Relaxed surfaces of KSi3As2P (Pbam)

Miller indices refer to the conventional cell with roughly a = 10.1 Å, b = 19.0 Å, c = 3.6 Å. A slab's termination, or an adsorbate's site, needn't be the most stable one. Unless it was free, the lattice is the bulk crystal's, which may come from another functional.

A (010) slab (8 As, 4 K, 4 P and 12 Si atoms), relaxed in r2SCAN:
28
Lattice="3.617 0 0 0 10.0944 0 0 0 32.8112" pbc="T T F"
P 1.809 9.051 7.897
K 0 1.642 8.117
Si 0 8.362 9.017
As 0 5.953 9.388
As 1.809 2.209 10.867
Si 1.809 6.002 10.91
Si 0 8.953 11.297
Si 0 1.104 11.927
Si 1.809 4.134 12.302
As 1.809 7.891 12.404
As 0 4.171 13.816
Si 0 1.767 14.179
P 1.809 1.128 15.352
K 0 8.299 15.435
K 0 3.252 17.376
P 1.809 6.175 17.459
Si 0 6.814 18.632
As 0 9.219 18.996
As 1.809 2.844 20.407
Si 1.809 9.181 20.509
Si 0 6.152 20.885
Si 0 3.906 21.514
Si 1.809 0.955 21.901
As 1.809 7.256 21.944
As 0 0.906 23.423
Si 0 3.315 23.794
K 0 6.69 24.694
P 1.809 4.004 24.914
